Relaxed structures from a DFT study of the asymmetric 24.7° tilt grain boundary about [110], (-6 6 5)/(-7 7 1) in CsCl-type NiAl

They can include metastable forms and reference structures, such as a clean host or a free molecule. Learned potentials proposed many of the starting structures, and made any amorphous part.

A form of the boundary (174 Al and 174 Ni atoms), relaxed in r2SCAN:
348
Lattice="4.05 0 0.0005 2.025 20.0461 0.0007 -2.004 5.1159 51.0785" pbc="T T T"
Ni 3.038 10.023 0
Al 5.062 18.282 0.109
Ni 1.012 6.522 0.321
Al 3.038 14.762 0.4
Ni 3.038 3.02 0.622
Al 5.062 11.263 0.718
Ni 3.037 19.531 0.857
Al 3.037 7.762 1.037
Ni 5.062 16.009 1.12
Al 1.012 4.253 1.341
Ni 3.037 12.497 1.438
Al 3.037 0.739 1.605
Ni 1.012 9.007 1.757
Al 3.037 17.254 1.84
Ni 3.037 5.494 2.068
Al 5.062 13.737 2.144
Ni 1.012 1.991 2.368
Al 3.037 10.236 2.477
Ni 5.062 18.5 2.567
Al 1.012 6.736 2.785
Ni 3.037 14.984 2.857
Al 3.037 3.224 3.092
Ni 1.012 11.476 3.201
Al 3.037 19.749 3.31
Ni 3.037 7.973 3.51
Al 5.062 16.222 3.575
Ni 1.012 4.464 3.803
Al 3.037 12.715 3.915
Ni 3.037 0.951 4.081
Al 1.012 9.209 4.234
Ni 3.037 17.463 4.294
Al 3.037 5.703 4.535
Ni 5.063 13.951 4.595
Al 1.012 2.203 4.852
Ni 3.037 10.451 4.951
Al 5.062 18.708 5.018
Ni 1.012 6.928 5.253
Al 3.037 15.19 5.321
Ni 3.038 3.446 5.562
Al 1.012 11.697 5.673
Ni 3.038 19.947 5.751
Al 3.037 8.19 5.975
Ni 5.063 16.432 6.024
Al 1.012 4.664 6.282
Ni 3.037 12.926 6.41
Al 3.037 1.192 6.532
Ni 1.012 9.451 6.713
Al 3.037 17.678 6.758
Ni 3.037 5.901 7.014
Al 5.062 14.174 7.034
Ni 1.012 2.463 7.425
Al 3.037 10.687 7.449
Ni 5.063 18.938 7.439
Al 1.012 7.168 7.668
Ni 3.038 15.411 7.796
Al 3.037 3.643 8.108
Ni 1.012 11.951 8.13
Al 3.037 20.164 8.175
Ni 3.038 8.424 8.446
Al 5.062 16.704 8.44
Ni 1.012 4.9 8.728
Ni 3.037 1.35 8.968
Al 3.037 13.135 8.972
Al 1.012 9.701 9.214
Ni 3.037 17.903 9.254
Ni 1.012 14.521 9.379
Al 3.037 6.031 9.492
Al 1.012 2.713 9.985
Ni 1.012 7.264 10.002
Ni 3.037 10.884 9.959
Al 5.062 19.062 9.963
Al 3.037 15.595 10.234
Ni 3.037 20.308 10.5
Ni 1.013 12.397 10.558
Al 3.038 8.69 10.873
Ni 5.061 16.773 10.86
Al 3.038 1.298 11.309
Ni 3.037 3.791 11.342
Al 1.012 5.252 11.37
Ni 3.037 6.556 11.819
Al 3.038 12.555 11.824
Al 3.038 18.266 11.782
Al 1.012 10.491 11.888
Al 1.013 14.461 11.958
Ni 1.013 8.173 12.147
Ni 3.037 15.728 12.624
Ni 5.063 19.483 12.924
Ni 3.038 21.091 12.923
Al 5.063 17.073 13.126
Ni 1.013 3.672 13.272
Ni 1.013 12.407 13.423
Al 3.038 2.324 13.514
Al 3.038 5.024 13.579
Ni 1.013 6.398 13.683
Al 3.038 8.109 13.721
Ni 1.013 9.606 14.119
Al 3.037 10.994 14.17
Al 3.038 13.746 14.321
Ni 1.013 15.095 14.467
Al 3.039 19.363 14.666
Al 3.038 16.572 14.871
Ni 5.063 18.089 15.167
Al 1.014 2.098 15.28
Ni 5.064 20.698 15.252
Ni 3.039 3.524 15.553
Al 1.013 4.923 15.56
Ni 3.039 6.393 15.649
Al 1.013 7.819 15.776
Ni 3.038 9.302 15.949
Al 1.014 10.741 16.151
Al 1.014 13.485 16.321
Ni 3.039 12.114 16.408
Ni 3.039 14.837 16.585
Al 1.014 16.302 16.763
Ni 3.039 17.827 16.911
Ni 3.039 20.563 17.144
Al 5.065 19.209 17.188
Al 3.04 1.926 17.353
Ni 1.015 3.356 17.462
Al 3.04 4.807 17.604
Ni 1.015 6.221 17.703
Al 3.04 7.634 17.826
Ni 1.015 9.039 17.97
Al 3.04 10.442 18.171
Ni 1.016 11.906 18.295
Al 3.041 13.314 18.498
Ni 1.016 14.701 18.606
Al 3.042 16.13 18.745
Ni 1.017 17.528 18.929
Al 3.042 18.971 19.098
Ni 5.067 20.406 19.275
Al 3.042 21.797 19.344
Ni 3.042 3.178 19.477
Al 1.018 4.599 19.606
Ni 3.043 6.022 19.746
Al 1.019 7.433 19.874
Ni 3.044 8.829 20.039
Al 1.019 10.252 20.17
Ni 3.044 11.667 20.312
Al 1.019 13.088 20.492
Ni 3.045 14.516 20.642
Al 1.02 15.915 20.784
Ni 3.046 17.326 20.943
Al 1.02 18.752 21.092
Ni 3.045 20.184 21.242
Al 5.071 21.614 21.387
Ni 1.021 2.984 21.497
Al 3.046 4.395 21.635
Ni 1.021 5.811 21.766
Al 3.046 7.223 21.916
Ni 1.022 8.637 22.06
Al 3.047 10.054 22.201
Ni 1.023 11.465 22.356
Al 3.047 12.88 22.501
Ni 1.022 14.299 22.66
Al 3.047 15.713 22.811
Ni 1.023 17.128 22.956
Al 3.048 18.551 23.098
Ni 1.023 19.972 23.243
Al 3.048 21.401 23.385
Ni 3.049 2.777 23.533
Al 1.024 4.19 23.659
Ni 3.049 5.603 23.796
Al 1.024 7.017 23.941
Ni 3.049 8.433 24.079
Al 1.025 9.849 24.23
Ni 3.05 11.266 24.381
Al 1.025 12.681 24.525
Ni 3.05 14.096 24.682
Al 1.025 15.514 24.829
Ni 3.05 16.932 24.969
Al 1.025 18.348 25.12
Ni 3.05 19.765 25.252
Al 1.026 21.183 25.397
Ni 1.026 2.559 25.539
Al 3.051 3.98 25.682
Ni 1.027 5.398 25.826
Al 3.052 6.815 25.959
Ni 1.027 8.231 26.11
Al 3.052 9.649 26.249
Ni 1.027 11.067 26.397
Al 3.052 12.482 26.554
Ni 1.028 13.898 26.697
Al 3.053 15.314 26.849
Ni 1.028 16.73 27
Al 3.053 18.146 27.138
Ni 1.028 19.56 27.283
Al 3.053 20.973 27.419
Ni 1.028 22.386 27.545
Al 1.029 3.762 27.694
Ni 3.054 5.191 27.836
Al 1.029 6.612 27.98
Ni 3.055 8.035 28.123
Al 1.03 9.451 28.267
Ni 3.055 10.865 28.419
Al 1.03 12.283 28.578
Ni 3.055 13.698 28.723
Al 1.03 15.109 28.878
Ni 3.056 16.527 29.018
Al 1.031 17.94 29.162
Ni 3.056 19.352 29.312
Al 1.031 20.768 29.444
Ni 3.056 22.179 29.581
Al -0.993 3.549 29.691
Ni 1.032 4.979 29.837
Al 3.057 6.412 29.987
Ni 1.032 7.838 30.135
Al 3.057 9.249 30.294
Ni 1.032 10.647 30.437
Al 3.058 12.075 30.586
Ni 1.033 13.496 30.766
Al 3.058 14.912 30.908
Ni 1.033 16.335 31.04
Al 3.059 17.731 31.205
Ni 1.034 19.141 31.333
Al 3.059 20.564 31.472
Ni 1.035 21.985 31.602
Al 1.035 3.366 31.735
Ni -0.99 4.758 31.803
Al 1.035 6.193 31.981
Ni 3.061 7.635 32.149
Al 1.036 9.033 32.334
Ni 3.061 10.462 32.473
Al 1.036 11.849 32.58
Ni 3.062 13.257 32.784
Al 1.037 14.721 32.907
Ni 3.062 16.124 33.108
Al 1.037 17.529 33.253
Ni 3.062 18.942 33.376
Al 1.037 20.356 33.475
Ni 3.062 21.807 33.617
Al 1.037 23.237 33.725
Ni 1.038 4.601 33.935
Al -0.988 5.954 33.89
Ni 1.038 7.337 34.168
Al 3.063 8.861 34.316
Ni 1.039 10.326 34.493
Ni 1.038 13.05 34.671
Al 3.063 11.679 34.758
Al 3.063 14.422 34.927
Ni 1.039 15.862 35.13
Al 3.064 17.344 35.303
Ni 1.039 18.771 35.43
Al 3.064 20.241 35.519
Ni 1.039 21.639 35.526
Ni -0.987 4.465 35.827
Al 3.064 23.065 35.798
Ni -0.986 7.074 35.912
Al 1.039 8.592 36.207
Al 1.038 5.801 36.412
Ni 3.064 10.068 36.612
Al 1.039 11.417 36.758
Al 1.04 14.169 36.909
Ni 3.064 15.558 36.959
Al 1.039 17.054 37.357
Ni 3.064 18.765 37.396
Al 1.039 20.139 37.5
Al 1.039 22.839 37.565
Ni 3.065 12.756 37.655
Ni 3.064 21.492 37.807
Al -0.986 8.09 37.953
Ni 1.039 4.072 38.156
Ni -0.986 5.681 38.155
Ni 1.04 9.435 38.454
Ni 3.064 16.99 38.931
Al 3.065 10.703 39.121
Al 3.065 14.672 39.191
Al 1.04 6.897 39.297
Al 1.039 12.609 39.254
Ni 1.04 18.607 39.259
Al 3.065 19.911 39.709
Ni 1.04 21.372 39.737
Al 1.04 23.866 39.77
Ni -0.984 8.39 40.218
Al 1.039 16.473 40.205
Ni 3.065 12.766 40.521
Ni 1.04 4.855 40.579
Al 1.04 9.568 40.845
Al -0.985 6.101 41.116
Ni 1.04 14.279 41.12
Ni 3.065 17.899 41.077
Al 3.065 22.45 41.094
Al 1.04 19.132 41.586
Ni 3.065 10.643 41.7
Ni 1.04 7.26 41.824
Al 3.065 15.462 41.865
Al 1.04 12.029 42.107
Ni 1.04 23.813 42.11
Ni 3.065 20.263 42.351
Al -0.985 8.459 42.639
Ni 1.04 16.739 42.633
Al 1.04 4.999 42.903
Ni 3.065 13.213 42.948
Al 1.04 21.521 42.97
Ni 1.04 9.753 43.283
Al 3.065 17.995 43.411
Ni -0.985 6.226 43.64
Al 1.04 14.476 43.63
Ni 3.065 22.701 43.654
Al -0.985 10.99 44.044
Ni 1.04 19.262 44.064
Al 1.04 7.485 44.321
Ni 3.065 15.713 44.365
Al 1.04 23.971 44.547
Ni 1.04 12.237 44.668
Al 3.065 20.5 44.797
Ni -0.985 8.731 45.054
Al 1.04 16.973 45.103
Ni 1.039 5.216 45.328
Al 3.065 13.466 45.405
Ni 1.04 21.718 45.517
Al 1.04 9.973 45.757
Ni 3.065 18.235 45.826
Al -0.985 6.455 46.061
Ni 1.04 14.712 46.128
Al 3.065 22.961 46.226
Ni -0.985 11.212 46.484
Al 1.04 19.46 46.543
Ni 1.04 7.7 46.785
Al 3.065 15.955 46.844
Ni 1.04 24.212 46.998
Al 1.04 12.448 47.163
Ni 3.065 20.699 47.276
Al -0.985 8.941 47.504
Ni 1.04 17.191 47.568
Al 1.04 5.414 47.769
Ni 3.065 13.688 47.878
Al 1.04 21.94 47.987
Ni 1.04 10.179 48.222
Al 3.065 18.427 48.293
Ni -0.985 6.663 48.511
Al 1.04 14.927 48.601
Ni 3.065 23.172 48.711
Al -0.985 11.426 48.935
Ni 1.04 19.669 49.011
Al 1.04 7.909 49.239
Ni 3.065 16.156 49.322
Al 1.04 24.424 49.473
Ni 1.04 12.667 49.64
Al 3.065 20.91 49.737
Ni -0.985 9.154 49.959
Al 1.04 17.401 50.041
Ni 1.04 5.633 50.222
Al -0.985 13.901 50.36
Ni 1.039 22.144 50.457
Al 1.039 10.401 50.679
Ni 3.065 18.641 50.758
Al -0.985 6.881 50.969

A form of the boundary (166 Al and 166 Ni atoms), relaxed in r2SCAN:
332
Lattice="4.05 0 0.0009 2.025 20.0461 0.0031 0.0269 6.6871 48.6818" pbc="T T T"
Ni 1.012 10.023 0
Ni 3.037 6.499 0.239
Al 3.038 18.298 0.175
Ni 1.012 2.993 0.527
Al 5.063 14.789 0.499
Al 3.038 11.27 0.736
Ni 5.062 19.53 0.882
Al 1.013 7.747 0.987
Al 3.037 4.23 1.247
Ni 3.037 16.044 1.226
Ni 5.063 12.512 1.482
Al 1.012 0.726 1.581
Ni 3.038 9 1.738
Al 5.063 17.271 1.944
Ni 1.012 5.463 1.966
Al 3.038 13.769 2.225
Ni 3.037 1.967 2.28
Al 1.013 10.239 2.468
Ni 3.038 18.511 2.637
Al 3.037 6.718 2.701
Al 1.012 3.197 2.996
Ni 5.063 15.019 2.977
Ni 3.038 11.486 3.202
Al 5.063 19.743 3.347
Ni 1.012 7.968 3.456
Ni 3.038 4.44 3.711
Al 3.038 16.252 3.719
Al 5.063 12.74 3.942
Ni 1.012 0.918 4.042
Al 3.038 9.214 4.21
Al 1.013 5.684 4.423
Ni 5.062 17.497 4.42
Al 3.037 2.168 4.725
Ni 3.038 13.982 4.694
Ni 1.013 10.463 4.929
Ni 3.038 6.921 5.145
Al 3.038 18.707 5.103
Ni 1.013 3.416 5.454
Al 5.063 15.25 5.462
Al 3.038 11.704 5.677
Ni 5.063 19.924 5.838
Al 1.013 8.195 5.927
Al 3.038 4.647 6.197
Ni 3.039 16.514 6.27
Ni 5.064 12.952 6.388
Al 1.013 1.15 6.46
Ni 3.038 9.451 6.714
Ni 1.014 5.881 6.845
Al 5.063 17.691 6.963
Ni 3.039 2.35 7.137
Al 3.039 14.209 7.126
Al 1.013 10.696 7.39
Ni 3.039 18.969 7.53
Al 3.038 7.161 7.552
Al 1.013 3.653 7.937
Ni 5.064 15.449 7.997
Ni 3.038 11.951 8.162
Ni 1.014 8.469 8.423
Al 5.064 20.055 8.371
Ni 3.039 4.956 8.746
Al 3.039 16.755 8.746
Ni 1.014 1.28 8.835
Al 5.064 13.127 8.888
Al 3.038 9.737 9.188
Al 1.014 6.197 9.261
Al 3.039 2.612 9.455
Ni 3.04 14.367 9.471
Ni 1.013 10.956 9.807
Ni 3.039 7.491 9.879
Ni 5.065 17.772 10.167
Al 3.039 19.263 10.184
Ni 1.014 4.123 10.431
Al 5.065 15.25 10.476
Al 3.039 12.202 10.756
Ni 5.064 20.514 10.833
Al 3.039 5.549 11.141
Al 1.014 1.849 11.181
Al 1.015 8.013 11.204
Al 3.04 16.93 11.512
Ni 3.039 3.21 11.624
Ni 3.041 9.365 11.616
Ni 5.065 13.105 11.928
Ni 3.04 14.578 12.017
Al 1.016 10.705 12.087
Ni 5.064 16.204 12.547
Al 5.064 18.66 12.563
Ni 3.039 20.112 12.776
Ni 1.015 5.901 12.93
Al 5.065 21.521 13.106
Ni 1.014 3.108 13.221
Al 3.04 7.366 13.322
Al 3.04 4.562 13.503
Ni 1.015 8.752 13.554
Al 3.04 12.964 13.792
Al 3.041 10.191 13.876
Ni 1.015 11.667 14.184
Ni 5.065 14.366 14.198
Al 3.04 15.824 14.165
Al 3.04 18.568 14.643
Ni 5.065 17.221 14.714
Ni 5.065 19.914 14.824
Al 3.041 21.419 14.985
Ni 3.041 2.842 15.151
Al 1.016 4.318 15.306
Al 1.016 7.096 15.4
Ni 3.041 5.752 15.534
Ni 3.041 8.466 15.619
Al 1.017 9.921 15.821
Ni 3.041 11.431 15.95
Ni 3.041 14.209 16.118
Al 5.067 12.848 16.181
Al 5.067 15.556 16.397
Ni 3.041 16.971 16.506
Al 5.068 18.415 16.759
Ni 3.043 19.816 16.853
Al 5.068 21.241 16.983
Ni 1.018 2.631 17.126
Al 3.043 4.062 17.299
Ni 1.019 5.53 17.421
Al 3.044 6.946 17.589
Ni 1.019 8.328 17.683
Al 3.044 9.75 17.806
Ni 1.02 11.166 17.963
Al 3.045 12.592 18.125
Ni 5.071 13.993 18.337
Al 3.046 15.377 18.4
Ni 5.071 16.777 18.565
Al 3.046 18.203 18.718
Ni 5.071 19.637 18.876
Al 3.046 21.059 19.002
Ni 5.071 22.477 19.149
Al 1.022 3.864 19.285
Ni 3.047 5.29 19.428
Al 1.023 6.713 19.583
Ni 3.048 8.141 19.729
Al 1.024 9.541 19.85
Ni 3.049 10.946 20
Al 1.024 12.353 20.154
Ni 3.049 13.773 20.31
Al 5.075 15.194 20.462
Ni 3.05 16.6 20.594
Al 5.075 18.017 20.735
Ni 3.05 19.439 20.875
Al 5.075 20.862 21.026
Ni 3.051 22.285 21.164
Al 3.051 3.658 21.308
Ni 1.027 5.078 21.448
Al 3.052 6.495 21.597
Ni 1.027 7.916 21.738
Al 3.052 9.33 21.888
Ni 1.027 10.739 22.033
Al 3.052 12.154 22.176
Ni 5.077 13.567 22.312
Al 3.053 14.987 22.47
Ni 5.078 16.408 22.618
Al 3.053 17.823 22.754
Ni 5.079 19.24 22.898
Al 3.054 20.659 23.039
Ni 5.08 22.078 23.187
Al 1.03 3.452 23.328
Ni 3.055 4.869 23.478
Al 1.03 6.286 23.616
Ni 3.055 7.703 23.762
Al 1.031 9.119 23.906
Ni 3.056 10.538 24.052
Al 1.031 11.957 24.197
Ni 3.057 13.37 24.34
Al 5.082 14.783 24.484
Ni 3.057 16.202 24.628
Al 5.082 17.621 24.775
Ni 3.058 19.036 24.919
Al 5.083 20.453 25.065
Ni 3.058 21.871 25.203
Al 5.083 23.288 25.353
Ni 1.034 4.662 25.494
Al 3.059 6.081 25.641
Ni 1.035 7.5 25.783
Al 3.06 8.916 25.927
Ni 1.035 10.332 26.062
Al 3.061 11.753 26.211
Ni 1.036 13.172 26.369
Al 3.061 14.585 26.505
Ni 5.086 16.001 26.648
Al 3.061 17.409 26.793
Ni 5.086 18.823 26.942
Al 3.062 20.244 27.084
Ni 5.086 21.661 27.233
Al 3.062 23.082 27.373
Ni 3.063 4.454 27.517
Al 1.038 5.877 27.655
Ni 3.064 7.301 27.806
Al 1.039 8.722 27.946
Ni 3.063 10.14 28.086
Al 1.039 11.545 28.219
Ni 3.064 12.967 28.371
Al 5.089 14.387 28.527
Ni 3.064 15.793 28.681
Al 5.09 17.199 28.831
Ni 3.065 18.598 28.952
Al 5.091 20.026 29.098
Ni 3.067 21.45 29.253
Al 5.091 22.876 29.395
Ni 1.042 4.262 29.532
Al 3.067 5.68 29.678
Ni 1.042 7.102 29.805
Al 3.067 8.537 29.963
Ni 1.042 9.963 30.115
Al 3.067 11.363 30.28
Ni 1.042 12.747 30.344
Al 3.068 14.147 30.556
Ni 5.094 15.574 30.718
Al 3.069 16.989 30.875
Ni 5.094 18.411 30.998
Al 3.069 19.794 31.092
Ni 5.095 21.21 31.26
Al 3.07 22.678 31.382
Ni 5.095 24.108 31.555
Al 1.045 5.499 31.698
Ni 3.07 6.923 31.828
Al 1.046 8.324 31.922
Ni 3.072 9.768 32.175
Al 1.047 11.184 32.284
Al 1.047 13.892 32.5
Ni 3.072 12.531 32.563
Ni 3.072 15.309 32.731
Al 5.097 16.818 32.86
Ni 3.072 18.274 33.062
Ni 3.072 20.988 33.147
Al 5.097 19.643 33.281
Al 5.097 22.422 33.375
Ni 3.072 23.897 33.53
Al 3.073 5.32 33.696
Ni 1.049 6.826 33.857
Al 3.073 8.171 34.038
Ni 1.048 9.519 33.967
Al 3.073 10.916 34.516
Ni 1.048 12.374 34.483
Ni 5.098 15.073 34.497
Al 3.073 16.548 34.805
Al 3.073 13.775 34.888
Ni 5.098 17.987 35.127
Al 3.073 22.177 35.178
Al 3.073 19.374 35.359
Ni 5.099 23.631 35.459
Al 1.049 5.219 35.575
Ni 5.098 20.838 35.751
Ni 3.074 6.627 35.904
Al 1.049 8.08 36.118
Ni 1.049 10.535 36.134
Al 5.098 16.034 36.594
Ni 3.073 12.162 36.664
Ni 1.049 13.635 36.753
Ni 3.073 17.375 37.064
Ni 3.075 23.53 37.057
Al 3.074 9.809 37.169
Al 5.099 18.726 37.477
Al 3.074 21.191 37.54
Al 5.099 24.891 37.5
Ni 1.049 6.226 37.848
Al 3.074 14.538 37.925
Al 1.048 11.489 38.205
Ni 5.099 22.616 38.25
Al 3.074 7.477 38.497
Ni 1.049 8.967 38.514
Ni 3.074 19.249 38.802
Ni 5.1 15.784 38.873
Ni 3.074 12.372 39.21
Al 3.075 24.128 39.226
Al 5.099 20.542 39.42
Al 3.075 17.002 39.493
Al 1.049 13.613 39.793
Ni 5.099 25.46 39.846
Al 3.075 9.984 39.934
Ni 3.075 21.783 39.935
Al 1.049 6.685 40.31
Ni 5.099 18.271 40.257
Ni 3.075 14.789 40.519
Ni 1.049 11.29 40.684
Al 5.1 23.086 40.744
Al 3.075 19.578 41.129
Ni 3.075 7.77 41.151
Al 5.1 16.043 41.291
Ni 3.075 24.39 41.544
Al 3.075 12.53 41.555
Al 1.05 9.048 41.718
Ni 5.1 20.858 41.835
Ni 3.075 17.289 41.967
Al 5.1 25.589 42.221
Ni 1.049 13.788 42.293
Ni 3.075 10.226 42.411
Al 3.075 22.093 42.484
Ni 1.05 6.816 42.843
Al 5.1 18.545 42.754
Al 3.075 15.035 43.004
Al 1.05 11.489 43.219
Ni 5.101 23.324 43.227
Ni 3.075 19.818 43.536
Al 3.076 8.032 43.578
Ni 5.1 16.276 43.752
Ni 3.075 12.758 43.987
Al 3.076 24.572 43.956
Ni 1.051 9.242 44.261
Al 5.1 21.055 44.258
Al 3.076 17.526 44.471
Ni 5.101 25.822 44.639
Al 1.05 14 44.739
Al 3.076 10.488 44.962
Ni 3.076 22.3 44.97
Ni 5.101 18.771 45.224
Al 1.051 6.997 45.334
Ni 3.076 15.254 45.479
Ni 1.051 11.721 45.704
Al 5.101 23.543 45.685
Ni 3.075 8.228 46.043
Al 3.076 20.021 45.98
Al 5.1 16.5 46.213
Ni 3.076 24.773 46.401
Al 3.076 12.97 46.456
Al 1.051 9.468 46.737
Ni 5.101 21.277 46.715
Ni 3.075 17.74 46.943
Al 5.101 26.014 47.1
Ni 1.051 14.228 47.199
Al 3.076 22.509 47.434
Ni 3.076 10.696 47.455
Al 5.101 18.993 47.694
Ni 1.051 7.21 47.799
Al 3.076 15.47 47.945
Al 1.051 11.951 48.182
Ni 5.101 23.747 48.153
Ni 3.076 20.241 48.442
Al 3.076 8.441 48.506
